Relaxed crystal structures

Sc3In2B4 (P-3m1), relaxed in r2SCAN:
{"group": "P-3m1", "cell": {"a": 3.2, "c": 14.576}, "sites": [["Sc", "1a", 0, 0, 0], ["Sc", "2c", 0, 0, 0.2349], ["B", "2d", "1/3", "2/3", 0.1215], ["B", "2d", "1/3", "2/3", 0.8779], ["In", "2d", "1/3", "2/3", 0.4114]]}

Sc5Hg2B8 (P-3m1), relaxed in r2SCAN:
{"group": "P-3m1", "cell": {"a": 3.17, "c": 21.306}, "sites": [["Sc", "1a", 0, 0, 0], ["Sc", "2c", 0, 0, 0.1645], ["Sc", "2c", 0, 0, 0.327], ["B", "2d", "1/3", "2/3", 0.0827], ["B", "2d", "1/3", "2/3", 0.9174], ["B", "2d", "1/3", "2/3", 0.2484], ["B", "2d", "1/3", "2/3", 0.7513], ["Hg", "2d", "1/3", "2/3", 0.4401]]}

Sc5Hg4B8 (P-3m1), relaxed in r2SCAN:
{"group": "P-3m1", "cell": {"a": 3.179, "c": 26.49}, "sites": [["Sc", "1a", 0, 0, 0], ["Sc", "2c", 0, 0, 0.1321], ["Sc", "2c", 0, 0, 0.262], ["B", "2d", "1/3", "2/3", 0.0664], ["B", "2d", "1/3", "2/3", 0.9336], ["B", "2d", "1/3", "2/3", 0.1997], ["B", "2d", "1/3", "2/3", 0.8], ["Hg", "2d", "1/3", "2/3", 0.3534], ["Hg", "2d", "1/3", "2/3", 0.5501]]}

Sc7Hg4B12 (P-3m1), relaxed in r2SCAN:
{"group": "P-3m1", "cell": {"a": 3.168, "c": 33.576}, "sites": [["Sc", "1a", 0, 0, 0], ["Sc", "2c", 0, 0, 0.1048], ["Sc", "2c", 0, 0, 0.2092], ["Sc", "2c", 0, 0, 0.3119], ["B", "2d", "1/3", "2/3", 0.0523], ["B", "2d", "1/3", "2/3", 0.9477], ["B", "2d", "1/3", "2/3", 0.1572], ["B", "2d", "1/3", "2/3", 0.8428], ["B", "2d", "1/3", "2/3", 0.2624], ["B", "2d", "1/3", "2/3", 0.7374], ["Hg", "2d", "1/3", "2/3", 0.3839], ["Hg", "2d", "1/3", "2/3", 0.5397]]}

Sc3TlB5 (P-3m1), relaxed in r2SCAN:
{"group": "P-3m1", "cell": {"a": 3.177, "c": 25.425}, "sites": [["Sc", "2c", 0, 0, 0.0692], ["Sc", "2c", 0, 0, 0.2072], ["Sc", "2c", 0, 0, 0.3426], ["B", "2d", "1/3", "2/3", 0], ["B", "2d", "1/3", "2/3", 0.1383], ["B", "2d", "1/3", "2/3", 0.8617], ["B", "2d", "1/3", "2/3", 0.2772], ["B", "2d", "1/3", "2/3", 0.7226], ["Tl", "2d", "1/3", "2/3", 0.4454]]}

Sc3TlB5 (R-3m), relaxed in r2SCAN:
{"group": "R-3m", "cell": {"a": 3.183, "c": 75.371}, "sites": [["Sc", "6c", 0, 0, 0.0233], ["Sc", "6c", 0, 0, 0.0698], ["Sc", "6c", 0, 0, 0.1154], ["Tl", "6c", 0, 0, 0.1842], ["B", "6c", 0, 0, 0.2399], ["B", "6c", 0, 0, 0.2867], ["B", "6c", 0, 0, 0.3333], ["B", "6c", 0, 0, 0.38], ["B", "6c", 0, 0, 0.4269]]}

Sc7Hg4B12 (R-3m), relaxed in r2SCAN:
{"group": "R-3m", "cell": {"a": 3.168, "c": 100.608}, "sites": [["Sc", "3a", 0, 0, 0], ["Sc", "6c", 0, 0, 0.035], ["Sc", "6c", 0, 0, 0.0698], ["Sc", "6c", 0, 0, 0.1041], ["B", "6c", 0, 0, 0.3159], ["B", "6c", 0, 0, 0.3508], ["B", "6c", 0, 0, 0.2809], ["B", "6c", 0, 0, 0.3858], ["B", "6c", 0, 0, 0.2457], ["B", "6c", 0, 0, 0.421], ["Hg", "6c", 0, 0, 0.2052], ["Hg", "6c", 0, 0, 0.1538]]}

Sc7Hg4B12 (P-6m2), relaxed in r2SCAN:
{"group": "P-6m2", "cell": {"a": 3.164, "c": 34.439}, "sites": [["Sc", "1a", 0, 0, 0], ["Sc", "2g", 0, 0, 0.1023], ["Sc", "2g", 0, 0, 0.2042], ["Sc", "2g", 0, 0, 0.3044], ["B", "2h", "1/3", "2/3", 0.0511], ["B", "2i", "2/3", "1/3", 0.0511], ["B", "2h", "1/3", "2/3", 0.1533], ["B", "2i", "2/3", "1/3", 0.1533], ["B", "2h", "1/3", "2/3", 0.256], ["B", "2i", "2/3", "1/3", 0.2562], ["Hg", "2h", "1/3", "2/3", 0.375], ["Hg", "2h", "1/3", "2/3", 0.4578]]}

Sc9Hg4B16 (P-6m2), relaxed in r2SCAN:
{"group": "P-6m2", "cell": {"a": 3.159, "c": 41.503}, "sites": [["Sc", "1a", 0, 0, 0], ["Sc", "2g", 0, 0, 0.0849], ["Sc", "2g", 0, 0, 0.1698], ["Sc", "2g", 0, 0, 0.2543], ["Sc", "2g", 0, 0, 0.3376], ["B", "2h", "1/3", "2/3", 0.0424], ["B", "2i", "2/3", "1/3", 0.0424], ["B", "2h", "1/3", "2/3", 0.1272], ["B", "2i", "2/3", "1/3", 0.1272], ["B", "2h", "1/3", "2/3", 0.2121], ["B", "2i", "2/3", "1/3", 0.2121], ["B", "2h", "1/3", "2/3", 0.2973], ["B", "2i", "2/3", "1/3", 0.2975], ["Hg", "2h", "1/3", "2/3", 0.3962], ["Hg", "2h", "1/3", "2/3", 0.4649]]}

Sc3PbB5 (R-3m), relaxed in r2SCAN:
{"group": "R-3m", "cell": {"a": 3.178, "c": 79.818}, "sites": [["Sc", "6c", 0, 0, 0.022], ["Sc", "6c", 0, 0, 0.0659], ["Sc", "6c", 0, 0, 0.1092], ["Pb", "6c", 0, 0, 0.1897], ["B", "6c", 0, 0, 0.2451], ["B", "6c", 0, 0, 0.2893], ["B", "6c", 0, 0, 0.3333], ["B", "6c", 0, 0, 0.3774], ["B", "6c", 0, 0, 0.4216]]}

Sc3PbB5 (P-6m2), relaxed in r2SCAN:
{"group": "P-6m2", "cell": {"a": 3.181, "c": 25.994}, "sites": [["Sc", "2g", 0, 0, 0.0676], ["Sc", "2g", 0, 0, 0.2024], ["Sc", "2g", 0, 0, 0.3354], ["B", "1c", "1/3", "2/3", 0], ["B", "1e", "2/3", "1/3", 0], ["B", "2h", "1/3", "2/3", 0.1352], ["B", "2i", "2/3", "1/3", 0.1352], ["B", "2h", "1/3", "2/3", 0.2709], ["B", "2i", "2/3", "1/3", 0.2711], ["Pb", "2h", "1/3", "2/3", 0.4373]]}

Sc3B5Bi (P-6m2), relaxed in r2SCAN:
{"group": "P-6m2", "cell": {"a": 3.192, "c": 26.901}, "sites": [["Sc", "2g", 0, 0, 0.0652], ["Sc", "2g", 0, 0, 0.1952], ["Sc", "2g", 0, 0, 0.3233], ["B", "1c", "1/3", "2/3", 0], ["B", "1e", "2/3", "1/3", 0], ["B", "2h", "1/3", "2/3", 0.1305], ["B", "2i", "2/3", "1/3", 0.1305], ["B", "2h", "1/3", "2/3", 0.2613], ["B", "2i", "2/3", "1/3", 0.2619], ["Bi", "2h", "1/3", "2/3", 0.4203]]}

Sc3B5Bi (P-3m1), relaxed in r2SCAN:
{"group": "P-3m1", "cell": {"a": 3.193, "c": 26.671}, "sites": [["Sc", "2c", 0, 0, 0.0657], ["Sc", "2c", 0, 0, 0.1969], ["Sc", "2c", 0, 0, 0.3261], ["B", "2d", "1/3", "2/3", 0], ["B", "2d", "1/3", "2/3", 0.1316], ["B", "2d", "1/3", "2/3", 0.8684], ["B", "2d", "1/3", "2/3", 0.2636], ["B", "2d", "1/3", "2/3", 0.7358], ["Bi", "2d", "1/3", "2/3", 0.4238]]}

Sc6Hg2B10Bi (P3m1), relaxed in PBEsol:
{"group": "P3m1", "cell": {"a": 3.157, "c": 28.329}, "sites": [["Sc", "1a", 0, 0, 0.0619], ["Sc", "1a", 0, 0, 0.1842], ["Sc", "1a", 0, 0, 0.3048], ["Sc", "1a", 0, 0, 0.9393], ["Sc", "1a", 0, 0, 0.817], ["Sc", "1a", 0, 0, 0.6966], ["B", "1b", "1/3", "2/3", 0.0006], ["B", "1c", "2/3", "1/3", 0.0006], ["B", "1b", "1/3", "2/3", 0.1231], ["B", "1c", "2/3", "1/3", 0.1231], ["B", "1b", "1/3", "2/3", 0.2462], ["B", "1c", "2/3", "1/3", 0.2464], ["B", "1b", "1/3", "2/3", 0.878], ["B", "1c", "2/3", "1/3", 0.8781], ["B", "1b", "1/3", "2/3", 0.7551], ["B", "1c", "2/3", "1/3", 0.7547], ["Hg", "1b", "1/3", "2/3", 0.3896], ["Hg", "1b", "1/3", "2/3", 0.4898], ["Bi", "1b", "1/3", "2/3", 0.6048]]}

Sc11Hg4B20 (P-6m2), relaxed in r2SCAN:
{"group": "P-6m2", "cell": {"a": 3.156, "c": 48.584}, "sites": [["Sc", "1a", 0, 0, 0], ["Sc", "2g", 0, 0, 0.0725], ["Sc", "2g", 0, 0, 0.145], ["Sc", "2g", 0, 0, 0.2175], ["Sc", "2g", 0, 0, 0.2898], ["Sc", "2g", 0, 0, 0.3609], ["B", "2h", "1/3", "2/3", 0.0362], ["B", "2i", "2/3", "1/3", 0.0362], ["B", "2h", "1/3", "2/3", 0.1087], ["B", "2i", "2/3", "1/3", 0.1087], ["B", "2h", "1/3", "2/3", 0.1811], ["B", "2i", "2/3", "1/3", 0.1811], ["B", "2h", "1/3", "2/3", 0.2537], ["B", "2i", "2/3", "1/3", 0.2537], ["B", "2h", "1/3", "2/3", 0.3265], ["B", "2i", "2/3", "1/3", 0.3267], ["Hg", "2h", "1/3", "2/3", 0.4112], ["Hg", "2h", "1/3", "2/3", 0.4699]]}

Sc11Hg4B20 (P-3m1), relaxed in r2SCAN:
{"group": "P-3m1", "cell": {"a": 3.156, "c": 48.413}, "sites": [["Sc", "1a", 0, 0, 0], ["Sc", "2c", 0, 0, 0.0728], ["Sc", "2c", 0, 0, 0.1455], ["Sc", "2c", 0, 0, 0.2183], ["Sc", "2c", 0, 0, 0.2909], ["Sc", "2c", 0, 0, 0.3623], ["B", "2d", "1/3", "2/3", 0.0364], ["B", "2d", "1/3", "2/3", 0.9636], ["B", "2d", "1/3", "2/3", 0.1091], ["B", "2d", "1/3", "2/3", 0.8909], ["B", "2d", "1/3", "2/3", 0.1818], ["B", "2d", "1/3", "2/3", 0.8182], ["B", "2d", "1/3", "2/3", 0.2546], ["B", "2d", "1/3", "2/3", 0.7454], ["B", "2d", "1/3", "2/3", 0.3277], ["B", "2d", "1/3", "2/3", 0.6722], ["Hg", "2d", "1/3", "2/3", 0.4126], ["Hg", "2d", "1/3", "2/3", 0.4717]]}

Sc11Hg4B20 (P-6m2), relaxed in r2SCAN:
{"group": "P-6m2", "cell": {"a": 3.156, "c": 48.035}, "sites": [["Sc", "1a", 0, 0, 0], ["Sc", "2g", 0, 0, 0.0733], ["Sc", "2g", 0, 0, 0.1467], ["Sc", "2g", 0, 0, 0.22], ["Sc", "2g", 0, 0, 0.2931], ["Sc", "2g", 0, 0, 0.365], ["B", "2h", "1/3", "2/3", 0.0366], ["B", "2i", "2/3", "1/3", 0.0366], ["B", "2h", "1/3", "2/3", 0.1099], ["B", "2i", "2/3", "1/3", 0.1099], ["B", "2h", "1/3", "2/3", 0.1832], ["B", "2i", "2/3", "1/3", 0.1832], ["B", "2h", "1/3", "2/3", 0.2566], ["B", "2i", "2/3", "1/3", 0.2566], ["B", "2h", "1/3", "2/3", 0.3303], ["B", "2i", "2/3", "1/3", 0.3304], ["Hg", "2h", "1/3", "2/3", 0.4156], ["Hg", "2g", 0, 0, 0.4699]]}
